Relaxed structures: P4/mmm MnIr(101) on P63/mmc AuSn(10-10)

2 cells of MnIr(101) on 2 of AuSn(10-10), with [010] along [0001]; the film is strained by +2.4% and −4.0% in the plane and +0.9% along its normal. The learned potential PET-MAD placed the film on the substrate, for up to three pairs of terminations. DFT then relaxed up to 6 Å on each side of the interface, with the rest of the substrate held and the rest of the film rigid, and the same atoms of each slab alone.

The interface (16 Au, 24 Ir, 24 Mn and 16 Sn atoms), relaxed in r2SCAN+rVV10:
80
Lattice="0 5.5855 0 -8.6686 0 0 0 0 40.32" pbc="T T F"
Sn -8.649 1.395 7.009
Sn -4.315 1.395 7.009
Au -6.482 2.8 8.152
Au -2.148 2.8 8.152
Au -6.484 5.575 8.159
Au -2.15 5.575 8.159
Sn -8.65 4.188 9.265
Sn -4.316 4.188 9.265
Sn -6.501 1.397 10.648
Sn -2.167 1.397 10.648
Au -4.334 0 11.806
Au 0 0 11.806
Au -4.334 2.793 11.806
Au 0 2.793 11.806
Sn -6.501 4.189 13.058
Sn -2.167 4.189 13.058
Sn -4.334 1.396 14.309
Sn 0 1.396 14.309
Au -6.506 0.025 15.514
Au -2.172 0.024 15.512
Au -6.496 2.792 15.636
Au -2.163 2.791 15.639
Sn -4.343 4.215 16.692
Sn -0.009 4.214 16.69
Sn -6.637 1.578 18.166
Sn -2.304 1.579 18.168
Au -4.492 5.554 19.018
Au -0.161 5.553 19.015
Au -4.527 2.528 20.009
Au -0.184 2.527 20.007
Sn -2.366 4.264 20.15
Sn -6.701 4.272 20.151
Mn -4.958 1.223 22.315
Mn -0.624 1.224 22.314
Ir -7.123 2.617 22.357
Ir -2.79 2.617 22.357
Mn -4.929 4.038 22.365
Mn -0.595 4.038 22.364
Ir -7.127 5.477 22.422
Ir -2.792 5.477 22.42
Ir -5.484 2.645 24.527
Ir -1.15 2.645 24.527
Mn -7.641 4.035 24.536
Mn -3.306 4.035 24.535
Ir -5.474 5.44 24.532
Ir -1.139 5.44 24.531
Mn -7.646 1.265 24.565
Mn -3.312 1.264 24.565
Mn -6.005 1.252 26.716
Mn -1.671 1.252 26.715
Ir -8.177 2.648 26.728
Ir -3.843 2.648 26.728
Mn -6.006 4.044 26.708
Mn -1.672 4.044 26.708
Ir -8.176 5.441 26.72
Ir -3.842 5.441 26.72
Mn -4.343 1.252 28.885
Mn -0.008 1.252 28.885
Ir -6.51 2.649 28.885
Ir -2.176 2.649 28.885
Mn -4.343 4.045 28.885
Mn -0.008 4.045 28.885
Ir -6.51 5.441 28.885
Ir -2.176 5.441 28.885
Mn -7.095 1.252 31.079
Mn -2.76 1.252 31.079
Ir -4.928 2.649 31.079
Ir -0.593 2.649 31.079
Mn -7.095 4.045 31.079
Mn -2.76 4.045 31.079
Ir -4.928 5.441 31.079
Ir -0.593 5.441 31.079
Mn -5.513 1.252 33.273
Mn -1.178 1.252 33.273
Ir -7.68 2.649 33.273
Ir -3.345 2.649 33.273
Mn -5.513 4.045 33.273
Mn -1.178 4.045 33.273
Ir -7.68 5.441 33.273
Ir -3.345 5.441 33.273

The strained slab of P4/mmm MnIr(101) alone (24 Ir and 24 Mn atoms), relaxed in r2SCAN+rVV10:
48
Lattice="0 5.5855 0 -8.6686 0 0 0 0 24" pbc="T T F"
Mn -5.162 1.255 6.439
Mn -0.827 1.255 6.439
Mn -5.162 4.048 6.439
Mn -0.827 4.048 6.439
Ir -7.329 2.653 6.665
Ir -2.995 2.653 6.665
Ir -7.329 5.445 6.665
Ir -2.995 5.445 6.665
Ir -5.606 2.652 8.734
Ir -1.272 2.652 8.734
Ir -5.606 5.445 8.734
Ir -1.272 5.445 8.734
Mn -7.78 1.256 8.787
Mn -3.446 1.256 8.787
Mn -7.78 4.048 8.787
Mn -3.446 4.048 8.787
Mn -6.139 1.256 10.916
Mn -1.804 1.256 10.916
Ir -8.311 2.652 10.942
Ir -3.977 2.652 10.942
Mn -6.139 4.048 10.916
Mn -1.804 4.048 10.916
Ir -8.311 5.445 10.942
Ir -3.977 5.445 10.942
Mn -4.476 1.256 13.097
Mn -0.141 1.256 13.097
Ir -6.643 2.652 13.097
Ir -2.308 2.652 13.097
Mn -4.476 4.048 13.097
Mn -0.141 4.048 13.097
Ir -6.643 5.445 13.097
Ir -2.308 5.445 13.097
Mn -7.228 1.256 15.291
Mn -2.893 1.256 15.291
Ir -5.06 2.652 15.291
Ir -0.726 2.652 15.291
Mn -7.228 4.048 15.291
Mn -2.893 4.048 15.291
Ir -5.06 5.445 15.291
Ir -0.726 5.445 15.291
Mn -5.645 1.256 17.484
Mn -1.311 1.256 17.484
Ir -7.812 2.652 17.484
Ir -3.478 2.652 17.484
Mn -5.645 4.048 17.484
Mn -1.311 4.048 17.484
Ir -7.812 5.445 17.484
Ir -3.478 5.445 17.484
